Relaxed structures from a DFT study of Cu substituting for Si at the Σ7 (321)[-111] symmetric tilt grain boundary in diamond-cubic Si

They can include metastable forms and reference structures, such as a clean host or a free molecule. Learned potentials proposed many of the starting structures, and made any amorphous part.

A periodic cell (CuSi251, net moment 1 μB), relaxed in r2SCAN:
252
Lattice="12.5729 -5.8805 0 3.1432 11.7609 0 0 0 30.6674" pbc="T T T"
Si 6.677 -1.768 0.155
Si 3.533 4.111 0.155
Si 12.966 4.108 0.164
Si 5.881 0.259 0.951
Si 2.738 6.137 0.954
Si 12.17 6.137 0.954
Si 3.559 0.43 1.089
Si 12.99 0.429 1.091
Si 9.847 6.31 1.088
Si 13.014 -3.335 1.237
Si 9.871 2.546 1.236
Si 6.725 8.428 1.231
Si 2.778 2.526 1.688
Si 12.208 2.523 1.694
Si 9.062 8.407 1.684
Si 9.796 -1.378 2.043
Si 6.651 4.506 2.037
Si 3.509 10.378 2.057
Si 12.129 -1.382 2.215
Si 8.984 4.5 2.209
Si 5.843 10.381 2.215
Si 12.26 -5.082 2.743
Si 9.116 0.8 2.74
Si 5.971 6.683 2.736
Si 6.789 0.816 2.991
Si 3.645 6.695 2.997
Si 13.076 6.696 2.994
Si 9.051 -2.97 3.622
Si 5.907 2.912 3.616
Si 2.766 8.785 3.645
Si 6.702 -2.94 3.809
Si 3.559 2.942 3.815
Si 12.99 2.937 3.822
Si 3.561 -0.895 4.381
Si 12.992 -0.897 4.38
Si 5.933 -0.834 4.448
Si 9.849 4.984 4.372
Si 12.22 5.047 4.45
Si 2.789 5.048 4.457
Si 0.441 1.208 5.01
Si 9.872 1.209 5.007
Si 6.726 7.094 5.002
Si 2.781 1.198 5.164
Si 12.213 1.193 5.17
Si 9.067 7.075 5.154
Si 12.228 -2.588 5.816
Si 9.867 -2.544 5.794
Si 6.723 3.338 5.787
Si 9.084 3.295 5.808
Si 3.579 9.205 5.827
Si 5.941 9.175 5.819
Si 9.081 -0.453 6.526
Si 5.934 5.43 6.517
Si 15.366 5.426 6.531
Si 6.72 -0.431 6.609
Si 3.575 5.45 6.622
Si 13.007 5.451 6.611
Si 9.076 -4.199 7.283
Si 3.575 1.629 7.339
Si 13.005 1.622 7.349
Si 5.931 1.681 7.274
Si 2.789 7.548 7.335
Si 9.862 7.505 7.326
Si 13.014 -2.171 8.006
Si 5.94 -2.139 8.03
Si 9.87 3.713 7.995
Si 12.225 3.747 8.035
Si 6.726 9.592 8.009
Si 2.795 3.748 8.051
Si 0.437 -0.068 8.746
Si 9.87 -0.065 8.742
Si 6.721 5.818 8.729
Si 2.798 -0.077 8.768
Si 12.233 -0.086 8.781
Si 9.084 5.801 8.756
Si 9.08 2.033 9.435
Si 6.72 2.1 9.443
Si 5.932 7.907 9.448
Si 12.226 -3.852 9.45
Si 9.868 -3.778 9.455
Si 3.574 7.955 9.53
Si 6.724 -1.714 10.209
Si 3.576 4.171 10.24
Si 5.926 4.172 10.248
Si 13.007 4.179 10.216
Si 9.08 -1.708 10.273
Si 2.783 10.051 10.279
Si 3.598 0.336 10.947
Si 5.957 0.424 10.888
Si 9.889 6.222 10.931
Si 12.248 6.322 10.915
Si 13.033 0.326 10.967
Si 2.817 6.283 11.027
Si 13.006 -3.457 11.625
Si 2.8 2.436 11.627
Si 9.861 2.438 11.606
Si 12.229 2.438 11.597
Si 6.7 8.304 11.62
Si 9.074 8.315 11.595
Si 9.037 4.522 12.336
Si 5.885 10.391 12.35
Si 12.21 -1.378 12.391
Si 9.88 -1.297 12.506
Si 6.715 4.581 12.467
Si 3.561 10.458 12.512
Si 6.772 0.881 13.046
Si 13.037 6.788 13.097
Si 12.254 -5.05 13.201
Si 9.122 0.83 13.168
Si 5.969 6.697 13.199
Si 3.608 6.703 13.26
Si 6.862 -3.019 13.689
Si 3.77 2.777 13.741
Si 13.15 2.866 13.696
Si 6.07 2.924 14.028
Si 9.144 -2.923 14.068
Si 2.86 8.822 14.1
Si 5.927 -0.958 14.177
Si 12.199 4.922 14.186
Si 3.662 -1.683 14.448
Si 2.839 4.79 14.447
Si 13.109 -1.7 14.519
Si 9.92 4.225 14.455
Si 0.501 1.878 15.201
Si 9.845 1.929 15.161
Si 6.741 7.781 15.173
Si 2.817 1.673 15.537
Si 12.143 1.798 15.493
Si 9.046 7.648 15.499
Si 3.583 -0.332 16.315
Si 12.879 -0.236 16.291
Si 9.828 5.62 16.289
Si 5.904 -0.44 16.421
Si 12.146 5.455 16.425
Si 5.879 3.292 16.468
Si 8.997 -2.551 16.573
Si 2.679 9.246 16.582
Cu 3.611 3.514 16.735
Si 2.578 5.483 16.699
Si 6.668 -2.534 17.024
Si 12.921 3.363 17.033
Si 12.202 -4.498 17.379
Si 9.068 1.379 17.368
Si 5.909 7.242 17.368
Si 9.874 -4.504 17.543
Si 6.751 1.398 17.511
Si 3.576 7.329 17.598
Si 6.581 5.046 18.019
Si 9.711 -0.791 18.073
Si 3.455 10.978 18.08
Si 2.635 -0.817 18.336
Si 12.016 -0.798 18.348
Si 8.909 5.07 18.322
Si 2.68 3.14 18.819
Si 12.922 -2.876 18.931
Si 9.796 2.979 18.948
Si 6.655 8.843 18.953
Si 9.004 8.824 19.142
Si 12.14 2.955 19.155
Si 3.472 0.992 19.614
Si 5.846 0.933 19.656
Si 2.71 6.818 19.748
Si 12.148 6.785 19.704
Si 12.91 0.85 19.786
Si 9.778 6.717 19.772
Si 8.955 -1.194 20.33
Si 5.828 4.676 20.29
Si 15.269 4.69 20.337
Si 3.482 4.693 20.408
Si 6.613 -1.166 20.469
Si 12.93 4.697 20.493
Si 9.762 -3.275 21.127
Si 12.127 -3.312 21.109
Si 6.617 2.599 21.116
Si 8.978 2.552 21.115
Si 5.846 8.431 21.12
Si 3.487 8.502 21.166
Si 0.35 0.482 21.832
Si 2.712 0.517 21.821
Si 9.765 0.46 21.846
Si 6.626 6.329 21.828
Si 12.125 0.438 21.942
Si 8.986 6.311 21.928
Si 3.49 -1.617 22.544
Si 12.924 -1.67 22.601
Si 5.843 -1.609 22.644
Si 9.779 4.203 22.603
Si 2.708 4.255 22.605
Si 12.136 4.259 22.662
Si 8.982 -3.706 23.314
Si 3.487 2.147 23.329
Si 5.842 2.175 23.306
Si 9.767 8.024 23.342
Si 2.699 8.057 23.337
Si 12.917 2.139 23.362
Si 5.849 5.941 24.043
Si 15.284 5.951 24.049
Si 6.627 0.088 24.078
Si 8.988 0.063 24.059
Si 3.488 5.956 24.055
Si 12.919 5.969 24.08
Si 5.855 9.691 24.733
Si 12.141 -2.103 24.773
Si 9.78 -2.032 24.759
Si 6.638 3.848 24.755
Si 8.997 3.776 24.774
Si 3.497 9.74 24.766
Si 2.713 1.702 25.516
Si 12.143 1.699 25.541
Si 6.648 7.604 25.548
Si 8.998 7.584 25.525
Si 12.937 -4.175 25.581
Si 9.792 1.704 25.585
Si 3.476 -0.436 26.223
Si 12.908 -0.444 26.233
Si 9.763 5.442 26.229
Si 2.695 5.535 26.243
Si 5.835 -0.339 26.257
Si 12.124 5.542 26.259
Si 6.639 -2.443 26.912
Si 9.011 -2.443 26.934
Si 3.497 3.435 26.907
Si 5.868 3.438 26.929
Si 12.928 3.439 26.919
Si 2.727 9.324 26.94
Si 9.834 -4.523 27.677
Si 6.689 1.358 27.675
Si 3.547 7.236 27.665
Si 12.16 -4.599 27.814
Si 9.016 1.282 27.815
Si 5.874 7.174 27.79
Si 2.692 -0.909 28.407
Si 12.122 -0.913 28.415
Si 8.978 4.97 28.41
Si 9.762 -0.846 28.506
Si 6.618 5.043 28.492
Si 3.477 10.917 28.515
Si 2.574 3.011 29.012
Si 12.006 3.011 29.021
Si 8.862 8.891 29.013
Si 12.864 -2.967 29.39
Si 9.722 2.916 29.389
Si 6.578 8.797 29.379
Si 3.519 0.954 29.513
Si 12.949 0.952 29.516
Si 9.806 6.834 29.513
Si 5.789 1.668 29.789
Si 2.65 7.539 29.787
Si 12.077 7.543 29.792
Si 8.987 -1.914 30.501
Si 5.842 3.976 30.493
Si 2.703 9.841 30.509

A periodic cell (CuSi251, net moment 1 μB), relaxed in r2SCAN:
252
Lattice="12.5729 -5.8805 0 3.1432 11.7609 0 0 0 30.6674" pbc="T T T"
Si 6.676 -1.771 0.156
Si 3.534 4.109 0.157
Si 12.963 4.112 0.151
Si 5.879 0.255 0.956
Si 2.735 6.133 0.956
Si 12.165 6.136 0.953
Si 3.558 0.433 1.095
Si 12.987 0.436 1.088
Si 9.844 6.313 1.091
Si 13.011 -3.329 1.233
Si 9.867 2.552 1.232
Si 6.724 8.432 1.234
Si 2.774 2.53 1.69
Si 12.203 2.532 1.682
Si 9.06 8.409 1.687
Si 9.789 -1.368 2.037
Si 6.647 4.512 2.04
Si 3.505 10.392 2.038
Si 12.121 -1.373 2.201
Si 8.979 4.505 2.209
Si 5.837 10.385 2.211
Si 12.253 -5.071 2.732
Si 9.11 0.811 2.733
Si 5.967 6.691 2.734
Si 6.785 0.83 2.99
Si 3.642 6.708 2.989
Si 13.071 6.711 2.988
Si 9.042 -2.956 3.615
Si 5.9 2.924 3.619
Si 2.757 8.803 3.614
Si 6.695 -2.924 3.81
Si 3.553 2.958 3.813
Si 12.983 2.961 3.803
Si 3.555 -0.876 4.371
Si 12.984 -0.871 4.357
Si 5.924 -0.816 4.443
Si 9.84 5.004 4.37
Si 2.781 5.067 4.446
Si 12.21 5.067 4.441
Si 0.432 1.233 4.993
Si 9.861 1.234 4.996
Si 6.717 7.114 4.998
Si 12.201 1.22 5.144
Si 2.771 1.216 5.156
Si 9.056 7.095 5.154
Si 12.216 -2.558 5.785
Si 9.855 -2.518 5.783
Si 9.074 3.318 5.806
Si 6.713 3.362 5.788
Si 3.571 9.241 5.78
Si 5.932 9.199 5.806
Si 9.067 -0.426 6.512
Si 5.922 5.455 6.514
Si 15.353 5.451 6.505
Si 6.708 -0.401 6.602
Si 3.564 5.484 6.608
Si 12.994 5.482 6.601
Si 9.056 -4.171 7.271
Si 3.562 1.659 7.328
Si 5.918 1.709 7.276
Si 12.994 1.665 7.312
Si 9.845 7.535 7.326
Si 2.777 7.599 7.278
Si 5.926 -2.102 8.025
Si 13 -2.126 7.962
Si 9.856 3.745 7.993
Si 2.781 3.78 8.028
Si 12.212 3.781 8.023
Si 6.715 9.629 7.992
Si 0.421 -0.027 8.714
Si 9.854 -0.028 8.724
Si 12.215 -0.04 8.729
Si 6.703 5.853 8.728
Si 2.782 -0.044 8.756
Si 9.064 5.832 8.756
Si 12.201 -3.809 9.382
Si 9.843 -3.745 9.441
Si 6.703 2.137 9.448
Si 9.063 2.065 9.431
Si 5.92 7.952 9.431
Si 3.563 8.037 9.452
Si 6.709 -1.665 10.204
Si 3.558 4.216 10.213
Si 12.991 4.222 10.206
Si 9.06 -1.67 10.254
Si 5.907 4.21 10.254
Si 2.77 10.116 10.268
Si 3.574 0.378 10.937
Si 13.017 0.39 10.896
Si 5.934 0.472 10.902
Si 9.853 6.248 10.938
Si 2.803 6.365 10.902
Si 12.213 6.353 10.899
Si 12.963 -3.398 11.54
Si 2.76 2.479 11.591
Si 9.838 2.463 11.604
Si 12.211 2.477 11.578
Si 6.698 8.363 11.601
Si 9.066 8.36 11.585
Si 12.175 -1.316 12.286
Si 5.859 10.438 12.348
Si 9.009 4.537 12.355
Si 9.847 -1.265 12.488
Si 6.679 4.616 12.491
Si 3.531 10.585 12.515
Si 6.725 0.925 13.082
Si 13.004 6.81 13.084
Si 3.619 6.865 13.07
Si 12.211 -4.898 13.169
Si 9.085 0.858 13.17
Si 5.966 6.762 13.169
Si 6.84 -2.985 13.689
Si 3.655 2.89 13.711
Si 13.145 2.863 13.681
Si 9.126 -2.901 14.059
Si 5.954 2.966 14.052
Si 2.855 8.903 14.063
Si 5.885 -0.935 14.183
Si 12.198 4.921 14.175
Si 2.809 5.002 14.165
Si 13.176 -1.723 14.334
Si 3.612 -1.622 14.47
Si 9.931 4.214 14.461
Cu 12.877 -3.881 15.231
Si 9.882 1.902 15.163
Si 6.723 7.822 15.173
Si 12.194 1.689 15.46
Si 9.033 7.656 15.491
Si 2.591 1.911 15.569
Si 12.987 -0.375 16.258
Si 3.441 -0.173 16.27
Si 9.846 5.627 16.286
Si 5.804 -0.408 16.419
Si 2.736 5.449 16.422
Si 12.17 5.416 16.423
Si 8.992 -2.582 16.57
Si 5.86 3.319 16.566
Si 2.703 9.21 16.583
Si 6.634 -2.512 17.015
Si 12.94 3.295 17.006
Si 3.537 3.384 17.075
Si 12.318 -4.583 17.378
Si 9.068 1.344 17.366
Si 5.915 7.244 17.371
Si 9.947 -4.542 17.523
Si 6.73 1.365 17.546
Si 3.58 7.259 17.551
Si 9.754 -0.835 18.063
Si 6.608 5.068 18.067
Si 3.455 10.909 18.134
Si 12.082 -0.881 18.317
Si 2.645 -0.842 18.329
Si 8.938 5.045 18.319
Si 9.811 2.942 18.944
Si 12.951 -2.972 18.982
Si 6.678 8.827 18.952
Si 12.161 2.899 19.136
Si 9.024 8.796 19.141
Si 2.726 2.923 19.177
Si 5.876 0.872 19.711
Si 2.729 6.746 19.713
Si 12.187 6.743 19.688
Si 3.505 0.809 19.782
Si 12.931 0.788 19.766
Si 9.81 6.69 19.77
Si 9.002 -1.245 20.329
Si 5.859 4.647 20.334
Si 15.284 4.616 20.376
Si 6.661 -1.222 20.488
Si 12.943 4.646 20.486
Si 3.52 4.665 20.509
Si 9.791 -3.33 21.138
Si 9.005 2.514 21.119
Si 6.645 2.561 21.141
Si 5.862 8.396 21.123
Si 12.151 -3.369 21.15
Si 3.501 8.421 21.163
Si 9.793 0.419 21.846
Si 6.658 6.306 21.848
Si 0.363 0.416 21.868
Si 2.723 0.397 21.943
Si 12.152 0.391 21.933
Si 9.019 6.281 21.932
Si 12.944 -1.711 22.627
Si 9.799 4.169 22.608
Si 6.657 10.05 22.612
Si 5.871 -1.657 22.662
Si 2.727 4.226 22.678
Si 12.153 4.219 22.66
Si 9.004 -3.746 23.324
Si 5.861 2.138 23.328
Si 2.717 8.005 23.343
Si 3.507 2.101 23.365
Si 12.935 2.096 23.356
Si 9.794 7.983 23.36
Si 9.009 0.03 24.061
Si 6.648 0.05 24.089
Si 3.508 5.926 24.107
Si 5.87 5.913 24.064
Si 12.934 5.928 24.087
Si 15.295 5.908 24.076
Si 9.797 -2.065 24.765
Si 12.156 -2.132 24.792
Si 9.012 3.747 24.779
Si 6.655 3.817 24.768
Si 5.87 9.627 24.783
Si 3.511 9.693 24.773
Si 2.727 1.67 25.545
Si 12.156 1.669 25.538
Si 9.015 7.552 25.541
Si 12.95 -4.206 25.595
Si 9.807 1.675 25.585
Si 6.666 7.556 25.589
Si 3.49 -0.47 26.242
Si 12.92 -0.468 26.247
Si 9.776 5.411 26.238
Si 5.849 -0.365 26.267
Si 2.706 5.512 26.279
Si 12.134 5.515 26.265
Si 6.651 -2.467 26.92
Si 9.022 -2.464 26.939
Si 3.508 3.409 26.925
Si 5.879 3.416 26.941
Si 12.937 3.413 26.916
Si 2.735 9.294 26.945
Si 9.841 -4.545 27.682
Si 6.699 1.336 27.683
Si 3.557 7.215 27.689
Si 12.167 -4.616 27.823
Si 9.024 1.265 27.816
Si 5.882 7.145 27.819
Si 2.697 -0.927 28.421
Si 12.127 -0.925 28.424
Si 8.984 4.954 28.418
Si 9.769 -0.86 28.507
Si 6.626 5.019 28.509
Si 3.482 10.9 28.51
Si 2.577 2.996 29.022
Si 12.007 3.001 29.014
Si 8.863 8.881 29.018
Si 12.867 -2.978 29.394
Si 9.725 2.903 29.39
Si 6.581 8.782 29.393
Si 3.522 0.942 29.519
Si 12.954 0.948 29.514
Si 9.808 6.825 29.515
Si 5.792 1.656 29.793
Si 2.651 7.538 29.797
Si 12.077 7.538 29.791
Si 8.984 -1.918 30.5
Si 5.843 3.961 30.502
Si 2.7 9.842 30.502

A periodic cell (CuSi251, net moment 1 μB), relaxed in r2SCAN:
252
Lattice="12.5729 -5.8805 0 3.1432 11.7609 0 0 0 30.6674" pbc="T T T"
Si 6.679 -1.772 0.155
Si 3.536 4.108 0.159
Si 12.966 4.109 0.153
Si 12.162 6.134 0.949
Si 5.875 0.252 0.955
Si 2.731 6.132 0.958
Si 3.553 0.43 1.094
Si 12.982 0.43 1.088
Si 9.839 6.311 1.087
Si 13.007 -3.331 1.233
Si 9.863 2.551 1.229
Si 6.72 8.432 1.237
Si 2.77 2.528 1.69
Si 12.199 2.528 1.682
Si 9.056 8.408 1.685
Si 9.782 -1.37 2.038
Si 6.639 4.512 2.043
Si 3.496 10.389 2.05
Si 12.115 -1.377 2.207
Si 8.971 4.504 2.205
Si 5.829 10.385 2.214
Si 12.243 -5.072 2.735
Si 9.099 0.809 2.731
Si 5.955 6.691 2.739
Si 6.773 0.827 2.993
Si 3.628 6.705 2.996
Si 13.059 6.709 2.987
Si 9.028 -2.958 3.616
Si 5.885 2.923 3.619
Si 2.742 8.798 3.628
Si 6.68 -2.925 3.811
Si 3.538 2.955 3.817
Si 12.967 2.954 3.809
Si 3.535 -0.878 4.379
Si 12.966 -0.88 4.371
Si 5.906 -0.818 4.446
Si 9.822 5.003 4.368
Si 12.193 5.064 4.438
Si 2.764 5.062 4.452
Si 0.411 1.23 5.001
Si 9.841 1.232 4.997
Si 6.696 7.115 5.007
Si 2.75 1.215 5.163
Si 12.181 1.213 5.152
Si 9.036 7.095 5.154
Si 12.193 -2.566 5.805
Si 9.832 -2.519 5.786
Si 9.051 3.317 5.802
Si 6.69 3.361 5.79
Si 3.544 9.232 5.803
Si 5.904 9.2 5.819
Si 9.04 -0.426 6.513
Si 15.327 5.449 6.514
Si 5.897 5.454 6.521
Si 6.68 -0.402 6.607
Si 3.538 5.477 6.615
Si 12.967 5.48 6.597
Si 9.029 -4.172 7.271
Si 3.532 1.657 7.339
Si 5.888 1.71 7.277
Si 12.963 1.654 7.326
Si 9.816 7.537 7.327
Si 2.747 7.582 7.303
Si 5.885 -2.103 8.026
Si 12.966 -2.139 7.994
Si 9.826 3.746 7.988
Si 2.748 3.778 8.039
Si 12.182 3.779 8.016
Si 6.675 9.633 8.011
Si 0.385 -0.035 8.727
Si 9.813 -0.026 8.728
Si 6.674 5.852 8.735
Si 2.745 -0.035 8.779
Si 12.177 -0.049 8.751
Si 9.036 5.832 8.754
Si 12.162 -3.824 9.423
Si 9.804 -3.741 9.442
Si 6.666 2.141 9.447
Si 9.025 2.071 9.428
Si 5.884 7.946 9.446
Si 3.526 8.008 9.485
Si 6.647 -1.666 10.208
Si 8.996 -1.669 10.244
Si 3.517 4.219 10.224
Si 12.954 4.219 10.194
Si 5.868 4.212 10.26
Si 2.732 10.092 10.264
Si 12.972 0.384 10.925
Si 5.888 0.481 10.902
Si 9.827 6.254 10.931
Si 12.188 6.356 10.9
Si 3.534 0.397 10.967
Si 2.757 6.346 10.959
Si 12.928 -3.415 11.594
Si 2.721 2.508 11.629
Si 9.79 2.484 11.6
Si 12.165 2.487 11.571
Si 6.64 8.344 11.626
Si 9.017 8.35 11.591
Si 12.097 -1.333 12.289
Si 8.97 4.563 12.35
Si 5.841 10.434 12.365
Si 9.769 -1.234 12.465
Si 6.642 4.632 12.491
Si 3.517 10.517 12.496
Si 6.641 0.958 13.085
Si 12.986 6.828 13.074
Si 12.199 -5.001 13.186
Si 9.013 0.896 13.167
Si 5.884 6.743 13.206
Si 3.506 6.811 13.173
Si 6.83 -2.993 13.677
Si 13.087 2.917 13.661
Si 3.553 3 13.765
Si 9.115 -2.885 14.04
Si 5.881 3.025 14.066
Si 2.797 8.892 14.063
Si 5.877 -0.942 14.175
Si 12.154 4.965 14.166
Si 2.527 5.058 14.38
Si 3.614 -1.664 14.47
Si 12.821 -1.617 14.459
Si 9.89 4.248 14.45
Si 9.861 1.948 15.132
Si 12.951 -3.935 15.198
Si 6.728 7.794 15.184
Si 12.157 1.669 15.377
Si 2.695 1.781 15.527
Si 9.047 7.662 15.498
Cu 13.202 -0.192 16.135
Si 3.542 -0.25 16.287
Si 9.848 5.634 16.29
Si 5.874 -0.425 16.417
Si 12.167 5.41 16.422
Si 9.04 -2.545 16.543
Si 5.926 3.295 16.576
Si 2.675 9.182 16.566
Si 2.797 5.32 16.666
Si 6.691 -2.511 17.013
Si 12.909 3.26 16.957
Si 3.62 3.238 17.096
Si 9.146 1.344 17.345
Si 12.209 -4.532 17.399
Si 5.932 7.232 17.386
Si 9.879 -4.525 17.536
Si 6.813 1.339 17.538
Si 3.588 7.261 17.596
Si 9.979 -0.809 17.963
Si 6.628 5.059 18.079
Si 3.464 10.923 18.069
Si 12.392 -0.821 18.18
Si 2.654 -0.841 18.326
Si 8.956 5.045 18.326
Si 9.847 2.943 18.941
Si 13.029 -2.946 18.952
Si 6.7 8.832 18.952
Si 12.195 2.904 19.116
Si 9.057 8.804 19.132
Si 2.789 2.87 19.204
Si 5.933 0.857 19.697
Si 12.185 6.752 19.701
Si 3.562 0.765 19.802
Si 12.995 0.81 19.771
Si 9.816 6.694 19.777
Si 2.778 6.773 19.767
Si 9.127 -1.23 20.26
Si 5.886 4.639 20.343
Si 15.31 4.643 20.339
Si 6.76 -1.223 20.452
Si 3.549 4.657 20.511
Si 12.969 4.652 20.467
Si 12.193 -3.362 21.119
Si 9.836 -3.32 21.122
Si 9.037 2.513 21.112
Si 6.677 2.552 21.138
Si 5.907 8.405 21.131
Si 3.551 8.462 21.176
Si 0.402 0.422 21.847
Si 9.836 0.42 21.832
Si 12.19 0.397 21.927
Si 6.68 6.305 21.855
Si 9.038 6.283 21.937
Si 2.762 0.383 21.955
Si 12.974 -1.709 22.612
Si 5.942 -1.65 22.636
Si 9.827 4.169 22.602
Si 12.183 4.223 22.646
Si 6.721 10.047 22.614
Si 2.756 4.223 22.679
Si 9.042 -3.739 23.311
Si 5.891 2.135 23.325
Si 2.749 8.024 23.346
Si 3.537 2.099 23.367
Si 12.968 2.105 23.351
Si 9.831 7.985 23.355
Si 9.044 0.031 24.049
Si 6.685 0.051 24.085
Si 3.532 5.934 24.102
Si 5.892 5.913 24.067
Si 12.964 5.93 24.074
Si 15.326 5.913 24.06
Si 9.824 -2.063 24.762
Si 12.182 -2.132 24.78
Si 9.037 3.749 24.773
Si 6.679 3.817 24.766
Si 5.911 9.626 24.781
Si 3.548 9.704 24.775
Si 2.75 1.67 25.545
Si 12.183 1.675 25.532
Si 9.042 7.555 25.535
Si 12.973 -4.204 25.587
Si 9.833 1.677 25.578
Si 6.692 7.554 25.592
Si 3.516 -0.469 26.243
Si 12.94 -0.466 26.238
Si 9.8 5.413 26.232
Si 5.874 -0.364 26.263
Si 2.725 5.517 26.275
Si 12.158 5.518 26.255
Si 6.671 -2.466 26.919
Si 9.042 -2.462 26.935
Si 3.526 3.413 26.924
Si 5.897 3.417 26.939
Si 12.961 3.417 26.912
Si 2.76 9.302 26.944
Si 9.857 -4.544 27.678
Si 6.716 1.337 27.683
Si 3.573 7.219 27.689
Si 12.182 -4.615 27.816
Si 9.042 1.266 27.808
Si 5.899 7.145 27.819
Si 2.712 -0.927 28.42
Si 12.141 -0.924 28.416
Si 8.999 4.955 28.412
Si 9.782 -0.859 28.505
Si 6.64 5.019 28.509
Si 3.497 10.903 28.516
Si 2.588 2.998 29.019
Si 12.022 3.001 29.009
Si 8.874 8.881 29.015
Si 12.877 -2.977 29.389
Si 9.739 2.903 29.383
Si 6.591 8.782 29.393
Si 3.533 0.944 29.517
Si 12.964 0.946 29.512
Si 9.818 6.826 29.51
Si 5.803 1.656 29.793
Si 2.661 7.538 29.798
Si 12.087 7.537 29.787
Si 8.989 -1.918 30.497
Si 5.846 3.962 30.502
Si 2.704 9.842 30.507
